Relaxed structures from a DFT study of Si on Ta's site at the stacking fault on (0001) in TaSi2 (P6222)

They can include metastable forms and reference structures, such as a clean host or a free molecule. Learned potentials proposed many of the starting structures, and made any amorphous part.

A guest at one site (Si97Ta47), relaxed in r2SCAN:
144
Lattice="9.5525 0 0 -4.7762 8.2727 0 -1.1941 2.0682 26.3505" pbc="T T T"
Si 1.143 0.662 1.039
Si 5.918 0.662 1.038
Ta -1.187 2.076 1.039
Ta 3.59 2.076 1.038
Si 1.261 3.488 1.038
Si 6.037 3.489 1.039
Si -1.247 4.799 1.038
Si 3.53 4.799 1.039
Ta -3.575 6.213 1.038
Ta 1.202 6.212 1.039
Si -1.128 7.626 1.039
Si 3.649 7.625 1.039
Si 0.008 1.317 3.224
Si 4.782 1.317 3.223
Si 2.396 2.833 3.224
Si 7.172 2.833 3.224
Ta 0.007 4.143 3.223
Ta 4.784 4.143 3.223
Si -2.381 5.454 3.223
Si 2.395 5.453 3.224
Si 0.008 6.969 3.224
Si 4.784 6.969 3.224
Ta -2.381 8.279 3.225
Ta 2.396 8.28 3.223
Si 3.648 0.66 5.411
Si 8.425 0.662 5.411
Ta 1.201 2.077 5.407
Ta 5.978 2.074 5.405
Si -1.242 3.487 5.411
Si 3.529 3.489 5.408
Si 1.261 4.794 5.41
Si 6.036 4.8 5.41
Ta -1.186 6.211 5.406
Ta 3.589 6.212 5.406
Si -3.634 7.627 5.412
Si 1.143 7.625 5.41
Si 1.142 0.667 7.598
Si 5.915 0.666 7.594
Ta -1.187 2.072 7.598
Ta 3.59 2.076 7.593
Si 1.266 3.48 7.603
Si 6.041 3.489 7.587
Si -1.244 4.798 7.593
Si 3.53 4.8 7.591
Ta -3.571 6.213 7.596
Ta 1.199 6.212 7.593
Si -1.127 7.62 7.595
Si 3.65 7.622 7.596
Si 0.017 1.3 9.79
Si 4.777 1.305 9.773
Si 2.398 2.85 9.796
Si 7.163 2.844 9.771
Ta 0.01 4.15 9.791
Ta 4.792 4.129 9.772
Si -2.376 5.433 9.777
Si 2.405 5.432 9.762
Si 0.009 6.981 9.777
Si 4.78 6.997 9.778
Ta -2.377 8.273 9.791
Ta 2.392 8.285 9.788
Ta 5.955 2.084 11.931
Ta -1.165 6.186 11.936
Ta 3.608 6.211 11.916
Ta 1.19 2.096 11.98
Si -1.228 3.362 11.954
Si 3.539 3.48 12.022
Si 1.293 4.884 11.98
Si 5.983 4.927 11.963
Si -3.569 7.471 11.984
Si 1.201 7.464 11.985
Si -1.192 9.105 11.978
Si 3.575 9.058 11.987
Si 2.352 1.147 14.22
Si 7.093 1.296 14.221
Si -0.268 2.588 14.223
Si 4.782 2.789 14.226
Si 1.858 3.592 14.202
Ta 7.134 4.115 14.208
Si -0.025 5.488 14.223
Si 4.745 5.478 14.221
Si -2.414 6.841 14.221
Si 2.433 6.905 14.225
Ta -0.014 8.248 14.203
Ta 4.765 8.245 14.205
Ta 1.195 2.101 16.442
Si 3.536 3.501 16.406
Si 1.295 4.881 16.448
Si -3.586 7.498 16.448
Si 3.588 9.042 16.446
Ta 5.961 2.084 16.496
Si -1.24 3.394 16.478
Si 5.997 4.906 16.469
Ta -1.169 6.197 16.492
Ta 3.598 6.214 16.515
Si 1.179 7.512 16.453
Si -1.177 9.064 16.454
Si 2.462 2.739 18.63
Ta 0.007 4.145 18.644
Si -2.437 5.556 18.649
Si 0.078 6.865 18.649
Ta -2.376 8.278 18.646
Ta 2.392 8.284 18.647
Si -4.825 9.698 18.635
Si -0.069 9.704 18.65
Si 7.228 2.727 18.653
Ta 4.791 4.142 18.661
Si 2.335 5.555 18.665
Si 4.851 6.869 18.655
Si -0.051 2.728 20.827
Si 4.723 2.728 20.835
Ta -2.38 4.145 20.836
Ta 2.396 4.143 20.841
Si 0.066 5.559 20.832
Si 4.842 5.56 20.835
Si -2.437 6.867 20.832
Si 2.338 6.866 20.833
Ta -4.769 8.284 20.832
Ta 0.005 8.281 20.832
Si -2.326 9.701 20.825
Si 2.453 9.697 20.834
Ta 1.201 2.076 23.02
Ta 5.977 2.076 23.023
Si -1.184 3.386 23.017
Si 3.589 3.386 23.02
Si 1.199 4.904 23.019
Si 5.977 4.902 23.019
Ta -1.187 6.213 23.022
Ta 3.589 6.213 23.022
Si -3.575 7.523 23.017
Si 1.201 7.524 23.019
Si -1.19 9.039 23.016
Si 3.589 9.038 23.018
Si 2.454 2.732 25.204
Si 7.231 2.732 25.205
Ta 0.006 4.144 25.205
Ta 4.783 4.145 25.205
Si -2.44 5.556 25.205
Si 2.336 5.557 25.205
Si 0.066 6.869 25.205
Si 4.842 6.868 25.204
Ta -2.382 8.281 25.204
Ta 2.395 8.281 25.205
Si -4.828 9.694 25.204
Si -0.053 9.693 25.205

A guest at one site (Si97Ta47), relaxed in r2SCAN:
144
Lattice="9.5525 0 0 -4.7762 8.2727 0 -1.1941 2.0682 26.3505" pbc="T T T"
Si 1.127 0.669 1.037
Si 5.902 0.669 1.036
Ta -1.203 2.082 1.036
Ta 3.574 2.082 1.037
Si 1.244 3.493 1.036
Si 6.02 3.495 1.036
Si -1.262 4.805 1.036
Si 3.514 4.806 1.036
Ta -3.59 6.218 1.036
Ta 1.187 6.218 1.036
Si -1.144 7.631 1.037
Si 3.634 7.629 1.037
Si -0.012 1.324 3.221
Si 4.762 1.325 3.225
Si 2.379 2.843 3.223
Si 7.153 2.844 3.223
Ta -0.011 4.153 3.224
Ta 4.764 4.154 3.223
Si -2.401 5.464 3.225
Si 2.376 5.465 3.226
Si -0.011 6.978 3.224
Si 4.768 6.978 3.227
Ta -2.4 8.29 3.226
Ta 2.377 8.288 3.223
Si 3.619 0.683 5.422
Si 8.403 0.679 5.407
Ta 1.174 2.092 5.398
Ta 5.952 2.093 5.406
Si -1.271 3.505 5.41
Si 3.504 3.5 5.412
Si 1.234 4.811 5.414
Si 6.007 4.818 5.41
Ta -1.214 6.234 5.411
Ta 3.567 6.229 5.413
Si 1.116 7.642 5.41
Si -3.656 7.651 5.419
Si 1.106 0.696 7.618
Si 5.887 0.68 7.592
Ta 3.553 2.103 7.616
Ta 8.326 2.088 7.587
Si 1.233 3.498 7.595
Si 5.992 3.506 7.589
Si -1.291 4.82 7.588
Si 3.49 4.813 7.599
Ta 1.167 6.231 7.601
Ta 5.941 6.231 7.601
Si -1.175 7.649 7.616
Si 3.626 7.654 7.601
Ta -0.047 4.186 9.748
Si 4.76 1.31 9.77
Si 7.13 2.875 9.757
Ta 4.737 4.144 9.792
Si -2.425 5.44 9.78
Si 2.37 5.446 9.771
Si -0.018 7.009 9.786
Si 4.758 7.024 9.786
Ta 2.378 8.305 9.79
Si 0.028 1.465 9.857
Si 2.267 2.793 9.865
Ta -2.425 8.315 9.862
Ta 5.978 2.052 11.927
Si -1.188 3.34 11.938
Ta -1.194 6.18 11.941
Ta 3.581 6.174 11.926
Si 3.541 3.339 11.977
Si 5.986 4.823 11.982
Si 1.202 4.913 11.971
Si -3.597 7.278 12.001
Si 1.188 7.447 11.982
Si -1.085 9.001 11.997
Si 3.536 9.019 12.004
Si 1.219 1.468 12.176
Si 7.176 1.345 14.235
Si 0.036 2.762 14.181
Si 4.811 2.771 14.237
Ta -2.344 4.114 14.192
Ta 2.434 4.146 14.209
Si 0.027 5.48 14.215
Si 4.812 5.458 14.215
Si -2.361 6.883 14.243
Si 2.393 6.899 14.214
Ta -4.753 8.244 14.18
Ta 0.024 8.256 14.226
Si 2.494 1.358 14.26
Ta 1.219 2.059 16.446
Si -1.178 3.357 16.426
Si 3.587 3.368 16.439
Si 1.234 4.881 16.436
Si 6.023 4.883 16.44
Si -3.581 7.493 16.443
Si 1.196 7.493 16.448
Si 3.63 9.021 16.434
Ta 5.996 2.056 16.504
Ta -1.169 6.192 16.491
Ta 3.608 6.186 16.473
Si -1.136 9.015 16.465
Si 2.465 2.72 18.628
Si 7.259 2.721 18.641
Ta 0.015 4.136 18.634
Ta 4.795 4.131 18.636
Si -2.438 5.542 18.639
Si 2.337 5.543 18.633
Si 0.084 6.857 18.644
Si 4.859 6.858 18.635
Ta -2.374 8.266 18.638
Ta 2.405 8.273 18.636
Si -4.82 9.681 18.627
Si -0.052 9.686 18.648
Si -0.046 2.72 20.822
Si 4.729 2.724 20.825
Ta -2.379 4.135 20.828
Ta 2.398 4.135 20.823
Si 0.065 5.547 20.824
Si 4.841 5.551 20.823
Si -2.437 6.856 20.824
Si 2.341 6.855 20.821
Ta -4.768 8.272 20.824
Ta 0.009 8.272 20.828
Si -2.323 9.689 20.822
Si 2.455 9.687 20.823
Ta 1.2 2.071 23.016
Ta 5.976 2.071 23.015
Si -1.186 3.381 23.012
Si 3.586 3.382 23.013
Si 1.2 4.896 23.012
Si 5.976 4.898 23.013
Ta -1.188 6.209 23.014
Ta 3.588 6.207 23.015
Si -3.577 7.52 23.012
Si 1.201 7.517 23.013
Si -1.19 9.034 23.012
Si 3.589 9.034 23.011
Si 2.446 2.735 25.201
Si 7.224 2.736 25.2
Ta -0.001 4.147 25.2
Ta 4.775 4.147 25.2
Si -2.447 5.559 25.199
Si 2.328 5.559 25.2
Si 0.058 6.87 25.2
Si 4.835 6.872 25.2
Ta -2.389 8.284 25.2
Ta 2.387 8.284 25.199
Si -4.836 9.697 25.2
Si -0.06 9.695 25.2

A guest at one site (Si97Ta47), relaxed in r2SCAN:
144
Lattice="9.5525 0 0 -4.7762 8.2727 0 -1.1941 2.0682 26.3505" pbc="T T T"
Si 1.126 0.647 1.036
Si 5.901 0.646 1.036
Ta 3.572 2.06 1.035
Ta 8.35 2.061 1.036
Si 1.242 3.474 1.035
Si 6.022 3.474 1.034
Si -1.265 4.785 1.039
Si 3.511 4.782 1.035
Ta 1.185 6.196 1.035
Ta 5.961 6.197 1.036
Si -1.144 7.609 1.037
Si 3.634 7.608 1.038
Si -0.015 1.296 3.221
Si 4.764 1.299 3.22
Si 2.376 2.813 3.22
Si 7.149 2.817 3.219
Ta -0.015 4.127 3.223
Ta 4.765 4.127 3.215
Si -2.41 5.438 3.228
Si 2.378 5.438 3.222
Si -0.012 6.953 3.22
Si 4.764 6.95 3.227
Ta -2.404 8.26 3.221
Ta 2.376 8.262 3.219
Si 3.622 0.639 5.4
Si 8.399 0.656 5.406
Ta 1.173 2.059 5.401
Ta 5.955 2.059 5.4
Si -1.286 3.475 5.408
Si 3.513 3.46 5.385
Si 1.242 4.782 5.404
Si 6.008 4.778 5.428
Ta -1.207 6.194 5.404
Ta 3.566 6.197 5.413
Si -3.654 7.602 5.42
Si 1.119 7.609 5.403
Si 1.108 0.666 7.603
Si 5.886 0.653 7.588
Ta 3.561 2.045 7.559
Ta 8.323 2.073 7.6
Si 1.223 3.466 7.587
Si 3.525 4.743 7.606
Si -1.287 4.795 7.589
Ta 1.174 6.199 7.579
Ta 5.914 6.193 7.638
Si -1.153 7.606 7.603
Si 3.606 7.628 7.582
Si 5.889 3.446 7.657
Si 4.795 1.332 9.782
Si 0.004 1.394 9.783
Si 7.112 2.843 9.799
Si 2.459 2.887 9.755
Ta -0.009 4.154 9.793
Si 4.599 4.76 9.824
Si -2.377 5.427 9.772
Si 2.273 5.527 9.787
Si -0.012 7.027 9.781
Si 4.773 7.202 9.801
Ta -2.387 8.296 9.812
Ta 2.387 8.309 9.793
Ta 1.258 2.105 11.924
Ta -1.198 6.176 11.934
Ta 3.606 6.198 11.907
Ta 6.018 2.045 11.988
Si -1.18 3.338 12.01
Si 3.7 3.423 11.956
Si 5.959 4.785 11.982
Si 1.221 4.922 12.008
Si -3.57 7.466 12.003
Si 1.191 7.481 11.982
Si -1.157 9.075 11.991
Si 3.635 9.073 11.989
Si 7.2 1.335 14.23
Si 2.417 1.354 14.216
Si 0.03 2.768 14.225
Si 4.796 2.777 14.242
Ta -2.352 4.131 14.237
Ta 2.414 4.128 14.218
Si 0.027 5.487 14.228
Si 4.803 5.475 14.224
Si -2.374 6.906 14.22
Si 2.41 6.912 14.225
Ta -4.749 8.263 14.212
Ta 0.014 8.258 14.212
Si -1.194 3.357 16.446
Si 1.237 4.887 16.444
Si 6.007 4.894 16.449
Si -3.588 7.495 16.444
Si 1.191 7.497 16.445
Si -1.154 9.03 16.444
Si 3.63 9.026 16.448
Ta 1.217 2.056 16.494
Ta 5.994 2.055 16.497
Si 3.581 3.36 16.45
Ta -1.176 6.198 16.489
Ta 3.6 6.191 16.491
Si 2.472 2.718 18.645
Si 7.249 2.72 18.644
Ta 0.015 4.127 18.64
Ta 4.791 4.128 18.643
Si -2.441 5.538 18.642
Si 2.335 5.536 18.642
Si 0.083 6.854 18.643
Si 4.86 6.854 18.643
Ta -2.374 8.264 18.641
Ta 2.402 8.264 18.639
Si -4.828 9.673 18.644
Si -0.054 9.673 18.644
Si -0.049 2.713 20.826
Si 4.727 2.712 20.827
Ta -2.382 4.128 20.831
Ta 2.395 4.128 20.83
Si 0.064 5.543 20.826
Si 4.84 5.544 20.827
Si -2.438 6.848 20.826
Si 2.339 6.848 20.825
Ta -4.769 8.264 20.83
Ta 0.008 8.264 20.83
Si -2.325 9.68 20.827
Si 2.452 9.68 20.826
Ta 1.197 2.058 23.018
Ta 5.973 2.057 23.017
Si -1.191 3.368 23.015
Si 3.585 3.368 23.015
Si 1.197 4.884 23.015
Si 5.972 4.885 23.016
Ta -1.191 6.194 23.017
Ta 3.585 6.195 23.018
Si -3.579 7.504 23.015
Si 1.197 7.505 23.015
Si -1.192 9.02 23.015
Si 3.585 9.021 23.015
Si 2.446 2.716 25.201
Si 7.221 2.715 25.201
Ta -0.003 4.129 25.201
Ta 4.774 4.128 25.201
Si -2.45 5.542 25.201
Si 2.328 5.541 25.201
Si 0.057 6.852 25.201
Si 4.833 6.853 25.201
Ta -2.391 8.265 25.201
Ta 2.386 8.265 25.201
Si -4.837 9.677 25.201
Si -0.06 9.678 25.201

A guest at one site (Si97Ta47), relaxed in r2SCAN:
144
Lattice="9.5525 0 0 -4.7762 8.2727 0 -1.1941 2.0682 26.3505" pbc="T T T"
Si 1.13 0.624 1.037
Si 5.872 0.71 1.03
Ta 8.331 2.026 1
Si 5.922 3.364 0.987
Si 1.242 3.482 1.035
Si -1.271 4.768 1.048
Si 3.504 4.777 1.048
Ta 1.178 6.208 1.042
Ta 5.954 6.16 1.034
Ta 3.548 2.063 1.084
Si -1.165 7.601 1.051
Si 3.636 7.574 1.058
Si -0.021 1.303 3.219
Si 2.364 2.82 3.238
Si 7.145 2.817 3.21
Ta -0.017 4.133 3.224
Ta 4.759 4.127 3.233
Si -2.413 5.421 3.228
Si 2.369 5.444 3.229
Si 4.77 6.943 3.229
Si -0.014 6.958 3.228
Ta -2.407 8.258 3.236
Ta 2.372 8.264 3.218
Si 4.751 1.307 3.252
Si 3.623 0.648 5.419
Si 8.4 0.646 5.409
Ta 1.174 2.06 5.413
Ta 5.957 2.061 5.416
Si -1.27 3.469 5.41
Si 3.507 3.476 5.417
Si 1.237 4.785 5.415
Si 6.013 4.78 5.418
Ta -1.212 6.196 5.41
Ta 3.565 6.198 5.413
Si -3.662 7.61 5.418
Si 1.121 7.612 5.415
Si 1.12 0.653 7.602
Si 5.896 0.652 7.602
Ta 3.568 2.063 7.604
Ta 8.345 2.062 7.602
Si 1.24 3.472 7.6
Si 6.017 3.471 7.603
Si -1.267 4.788 7.599
Si 3.508 4.79 7.601
Ta 1.18 6.199 7.604
Ta 5.957 6.199 7.604
Si -1.148 7.606 7.602
Si 3.627 7.609 7.6
Si -0.011 1.286 9.784
Si 4.766 1.286 9.785
Si 2.376 2.849 9.785
Si 7.152 2.848 9.785
Ta -0.011 4.135 9.799
Ta 4.765 4.136 9.798
Si -2.398 5.421 9.784
Si 2.378 5.423 9.784
Si -0.012 6.985 9.785
Si 4.763 6.984 9.785
Ta -2.399 8.272 9.799
Ta 2.377 8.272 9.799
Ta 1.183 2.068 11.937
Ta 5.96 2.068 11.937
Ta -1.205 6.205 11.937
Ta 3.571 6.204 11.937
Si -1.215 3.344 11.989
Si 3.562 3.344 11.989
Si 1.196 4.931 11.988
Si 5.972 4.93 11.988
Si -3.603 7.479 11.989
Si 1.173 7.48 11.989
Si -1.192 9.066 11.989
Si 3.583 9.068 11.989
Si 2.387 1.36 14.223
Si 7.16 1.361 14.223
Si -0.008 2.792 14.222
Si 4.77 2.791 14.223
Ta -2.393 4.144 14.206
Ta 2.383 4.144 14.205
Si -0.003 5.496 14.222
Si 4.774 5.496 14.222
Si -2.395 6.928 14.222
Si 2.38 6.927 14.222
Ta -4.781 8.281 14.205
Ta -0.005 8.28 14.206
Si -1.22 3.385 16.443
Si 3.557 3.384 16.44
Si 1.216 4.919 16.44
Si 5.995 4.92 16.441
Si -3.606 7.524 16.441
Si 1.168 7.522 16.443
Si -1.168 9.054 16.445
Si 3.605 9.054 16.441
Ta 1.193 2.083 16.488
Ta 5.97 2.085 16.49
Ta -1.194 6.22 16.488
Ta 3.582 6.22 16.488
Si 2.459 2.746 18.637
Si 7.232 2.746 18.645
Ta -0.002 4.156 18.634
Ta 4.775 4.153 18.631
Si -2.458 5.564 18.64
Si 2.316 5.565 18.638
Si 0.067 6.881 18.639
Si 4.842 6.883 18.636
Ta -2.39 8.293 18.638
Ta 2.385 8.295 18.635
Si -4.848 9.705 18.637
Si -0.065 9.705 18.645
Si -0.042 2.737 20.821
Si 4.719 2.743 20.84
Ta -2.388 4.156 20.836
Ta 2.388 4.158 20.821
Si 0.05 5.571 20.822
Si 4.824 5.577 20.798
Si -2.447 6.874 20.823
Si 2.325 6.883 20.813
Ta -4.773 8.297 20.819
Ta -0.004 8.292 20.83
Si -2.32 9.722 20.823
Si 2.441 9.712 20.832
Ta 1.225 2.106 23.022
Si -1.158 3.407 22.995
Si 1.197 4.919 23.006
Si 5.904 4.903 23.022
Ta -1.204 6.217 23.015
Ta 3.57 6.239 22.971
Si -3.581 7.55 23.003
Si 1.189 7.526 23.018
Si -1.182 9.059 23.005
Si 3.607 9.052 23.016
Ta 5.994 2.114 23.056
Si 3.629 3.529 23.066
Si 7.449 2.595 25.202
Si 2.485 2.781 25.224
Si 5.388 3.787 25.203
Ta 0.03 4.126 25.2
Si 2.367 5.528 25.202
Si -2.368 5.578 25.22
Si 0.098 6.839 25.202
Si 4.805 6.801 25.181
Ta -2.379 8.268 25.203
Ta 2.413 8.254 25.205
Si -4.737 9.629 25.203
Si -0.044 9.607 25.187

A guest at one site (Si97Ta47), relaxed in r2SCAN:
144
Lattice="9.5525 0 0 -4.7762 8.2727 0 -1.1941 2.0682 26.3505" pbc="T T T"
Si 1.132 0.654 1.039
Si 5.908 0.654 1.038
Ta 3.579 2.068 1.038
Ta 8.355 2.067 1.039
Si 1.251 3.48 1.038
Si 6.026 3.481 1.038
Si -1.257 4.79 1.038
Si 3.519 4.791 1.038
Ta 1.191 6.204 1.039
Ta 5.967 6.204 1.038
Si -1.138 7.617 1.038
Si 3.639 7.616 1.038
Si -0.003 1.309 3.223
Si 4.772 1.31 3.223
Si 2.387 2.825 3.224
Si 7.161 2.825 3.223
Ta -0.004 4.135 3.222
Ta 4.773 4.135 3.223
Si -2.392 5.446 3.223
Si 2.385 5.445 3.223
Si -0.002 6.962 3.223
Si 4.774 6.961 3.224
Ta -2.391 8.27 3.223
Ta 2.385 8.272 3.223
Si 3.638 0.653 5.409
Si 8.414 0.652 5.411
Ta 1.191 2.068 5.405
Ta 5.966 2.068 5.405
Si -1.256 3.479 5.409
Si 3.519 3.484 5.41
Si 1.251 4.79 5.407
Si 6.023 4.792 5.411
Ta -1.197 6.204 5.404
Ta 3.578 6.203 5.407
Si -3.645 7.617 5.411
Si 1.132 7.618 5.41
Si 1.13 0.657 7.595
Si 5.906 0.658 7.594
Ta 3.582 2.067 7.593
Ta 8.351 2.065 7.596
Si 1.251 3.477 7.591
Si 6.024 3.481 7.592
Si -1.261 4.791 7.587
Si 3.514 4.797 7.601
Ta 1.191 6.203 7.593
Ta 5.967 6.207 7.597
Si -1.136 7.612 7.594
Si 3.639 7.611 7.597
Si 0.001 1.28 9.776
Si 4.771 1.297 9.775
Si 2.376 2.846 9.762
Si 7.156 2.845 9.778
Ta -0.01 4.148 9.772
Ta 4.771 4.129 9.789
Si -2.384 5.433 9.77
Si 2.383 5.428 9.794
Si 0.002 6.973 9.774
Si 4.765 6.978 9.791
Ta -2.388 8.265 9.788
Ta 2.382 8.277 9.79
Ta 1.173 2.065 11.914
Ta 5.945 2.088 11.935
Ta -1.175 6.19 11.93
Si -1.201 3.349 11.962
Si 3.489 3.391 11.979
Si 1.244 4.795 12.023
Si 6.009 4.913 11.953
Ta 3.591 6.179 11.98
Si 1.198 7.445 11.978
Si -3.57 7.489 11.986
Si -1.195 9.086 11.984
Si 3.574 9.077 11.983
Si 2.348 1.375 14.224
Si 7.195 1.436 14.22
Si 0.037 2.799 14.22
Si 4.806 2.789 14.223
Ta -2.351 4.162 14.207
Si 2.923 4.686 14.203
Si 0 5.487 14.226
Si 5.05 5.69 14.221
Si -2.311 6.983 14.22
Si 2.431 7.131 14.221
Ta -4.759 8.305 14.205
Ta 0.021 8.303 14.203
Si 3.485 3.399 16.447
Si 1.245 4.78 16.409
Ta 3.587 6.181 16.443
Si -3.583 7.512 16.446
Si 3.591 9.056 16.446
Ta 1.184 2.065 16.513
Ta 5.952 2.084 16.492
Si -1.215 3.375 16.469
Si 6.022 4.887 16.477
Ta -1.178 6.197 16.495
Si 1.183 7.489 16.455
Si -1.174 9.041 16.451
Si 7.22 2.725 18.648
Ta 4.773 4.135 18.642
Si 2.318 5.541 18.63
Si 0.073 6.85 18.649
Si 4.829 6.857 18.634
Ta -2.388 8.27 18.647
Ta 2.379 8.276 18.645
Si -0.073 9.689 18.648
Si 2.446 2.725 18.665
Ta -0.011 4.139 18.661
Si -2.447 5.554 18.653
Si -4.846 9.685 18.654
Si -0.062 2.72 20.834
Si 4.716 2.722 20.831
Ta 2.385 4.139 20.84
Ta 7.161 4.136 20.835
Si 0.059 5.554 20.835
Si 4.831 5.552 20.826
Si -2.449 6.856 20.834
Si 2.331 6.852 20.825
Ta -0.001 8.272 20.831
Ta 4.773 8.27 20.832
Si -2.333 9.687 20.832
Si 2.442 9.686 20.831
Ta 1.191 2.067 23.021
Ta 5.967 2.068 23.022
Si -1.196 3.378 23.018
Si 3.58 3.377 23.019
Si 1.19 4.895 23.02
Si 5.965 4.894 23.017
Ta -1.197 6.205 23.022
Ta 3.58 6.203 23.02
Si -3.585 7.515 23.018
Si 1.194 7.514 23.016
Si -1.196 9.029 23.019
Si 3.578 9.03 23.016
Si 2.444 2.724 25.204
Si 7.22 2.723 25.204
Ta -0.004 4.136 25.205
Ta 4.773 4.136 25.204
Si -2.451 5.548 25.204
Si 2.327 5.549 25.204
Si 0.057 6.861 25.204
Si 4.832 6.86 25.204
Ta -2.391 8.272 25.204
Ta 2.385 8.273 25.204
Si -4.839 9.685 25.204
Si -0.062 9.684 25.204

A guest at one site (Si97Ta47), relaxed in r2SCAN:
144
Lattice="9.5525 0 0 -4.7762 8.2727 0 -1.1941 2.0682 26.3505" pbc="T T T"
Si 1.147 0.649 1.038
Si 5.922 0.649 1.038
Ta -1.184 2.063 1.038
Ta 3.593 2.062 1.037
Si 1.263 3.473 1.038
Si 6.039 3.475 1.038
Si -1.243 4.785 1.039
Si 3.533 4.786 1.038
Ta -3.572 6.198 1.038
Ta 1.205 6.198 1.038
Si -1.125 7.612 1.038
Si 3.653 7.61 1.038
Si 0.012 1.298 3.224
Si 4.789 1.3 3.225
Si 2.403 2.817 3.223
Si 7.18 2.818 3.226
Ta 0.013 4.126 3.228
Ta 4.789 4.127 3.225
Si -2.377 5.438 3.226
Si 2.399 5.437 3.228
Si 0.014 6.953 3.226
Si 4.791 6.951 3.228
Ta -2.375 8.263 3.226
Ta 2.402 8.261 3.224
Si 3.659 0.639 5.412
Si 8.437 0.643 5.414
Ta 1.213 2.053 5.399
Ta 5.99 2.052 5.408
Si -1.231 3.461 5.423
Si 3.538 3.465 5.409
Si 1.269 4.766 5.42
Si 6.049 4.774 5.411
Ta -1.173 6.182 5.412
Ta 3.598 6.189 5.415
Si -3.621 7.606 5.416
Si 1.157 7.599 5.412
Si 1.158 0.645 7.595
Si 5.949 0.638 7.592
Ta -1.164 2.041 7.619
Ta 3.616 2.056 7.588
Si 1.285 3.447 7.619
Si 6.052 3.465 7.593
Si -1.214 4.769 7.615
Si 3.54 4.762 7.603
Ta -3.555 6.186 7.602
Ta 1.225 6.185 7.603
Si -1.097 7.597 7.59
Si 3.675 7.603 7.602
Si 4.81 1.267 9.758
Si 7.179 2.834 9.772
Ta 4.787 4.109 9.794
Si -2.373 5.406 9.786
Si 2.408 5.393 9.785
Si 0.037 6.974 9.783
Si 4.797 6.97 9.776
Ta -2.341 8.23 9.751
Ta 2.43 8.272 9.795
Si 0.125 1.348 9.865
Si 2.359 2.677 9.859
Ta 0.034 4.105 9.858
Ta 5.964 2.084 11.928
Ta -1.195 6.232 11.943
Ta 3.583 6.236 11.928
Si -1.197 9.07 11.944
Si -1.309 3.421 11.997
Si 3.621 3.38 12.002
Si 5.975 4.966 11.985
Si 1.208 5.132 12
Si -3.586 7.499 11.977
Si 1.18 7.588 11.985
Si 3.628 9.076 11.982
Si 1.128 2.666 12.16
Si 2.356 1.377 14.174
Si 7.134 1.367 14.238
Si 4.767 2.789 14.237
Ta 2.367 4.165 14.177
Ta 7.142 4.155 14.229
Si -0.026 5.527 14.244
Si 4.772 5.51 14.214
Si -2.409 6.931 14.221
Si 2.355 6.952 14.219
Ta -0.038 8.295 14.197
Ta 4.733 8.264 14.211
Si -0.104 2.783 14.266
Ta 1.174 2.079 16.446
Si 3.537 3.392 16.434
Si 1.198 4.918 16.443
Si 5.972 4.919 16.449
Si -3.618 7.53 16.438
Si 1.147 7.528 16.443
Si 3.581 9.045 16.44
Si -1.206 9.058 16.425
Ta 5.951 2.086 16.506
Si -1.247 3.399 16.468
Ta -1.214 6.22 16.494
Ta 3.561 6.226 16.476
Si 2.434 2.734 18.628
Ta -0.012 4.149 18.64
Ta 4.761 4.141 18.637
Si -2.468 5.556 18.646
Si 2.309 5.556 18.637
Si 0.053 6.872 18.641
Si 4.831 6.871 18.635
Ta -2.4 8.278 18.635
Ta 2.372 8.283 18.638
Si -4.85 9.695 18.629
Si -0.09 9.694 18.642
Si 7.221 2.728 18.651
Si -0.061 2.726 20.824
Si 4.713 2.728 20.824
Ta 2.384 4.142 20.825
Ta 7.158 4.142 20.831
Si 0.052 5.557 20.826
Si 4.828 5.559 20.823
Si -2.45 6.866 20.825
Si 2.327 6.862 20.824
Ta -0.006 8.279 20.829
Ta 4.77 8.28 20.825
Si -2.339 9.695 20.822
Si 2.44 9.69 20.827
Ta 1.191 2.071 23.017
Ta 5.967 2.072 23.017
Si -1.194 3.381 23.013
Si 3.578 3.382 23.013
Si 1.191 4.896 23.014
Si 5.967 4.898 23.015
Ta -1.197 6.208 23.016
Ta 3.579 6.207 23.017
Si -3.585 7.52 23.013
Si 1.192 7.517 23.014
Si -1.199 9.035 23.013
Si 3.581 9.034 23.014
Si 2.45 2.72 25.201
Si 7.227 2.721 25.201
Ta 0.002 4.133 25.202
Ta 4.778 4.133 25.202
Si -2.444 5.545 25.202
Si 2.331 5.545 25.202
Si 0.061 6.856 25.201
Si 4.838 6.858 25.201
Ta -2.386 8.27 25.202
Ta 2.39 8.27 25.201
Si -4.832 9.683 25.203
Si -0.057 9.68 25.202
